Relaxed crystal structures

SrGaGe (P63/mmc), relaxed in r2SCAN:
{"group": "P6_3/mmc", "cell": {"a": 4.259, "c": 9.468}, "sites": [["Sr", "2a", 0, 0, 0], ["Ga", "2c", "1/3", "2/3", 0.25], ["Ge", "2d", "1/3", "2/3", 0.75]]}

NaGaGe (P63/mmc), relaxed in r2SCAN:
{"group": "P6_3/mmc", "cell": {"a": 4.163, "c": 9.358}, "sites": [["Na", "2a", 0, 0, 0], ["Ga", "2c", "1/3", "2/3", 0.25], ["Ge", "2d", "1/3", "2/3", 0.75]]}

NaZnGe (P63/mmc), relaxed in r2SCAN:
{"group": "P6_3/mmc", "cell": {"a": 4.38, "c": 7.004}, "sites": [["Na", "2a", 0, 0, 0], ["Zn", "2c", "1/3", "2/3", 0.25], ["Ge", "2d", "1/3", "2/3", 0.75]]}
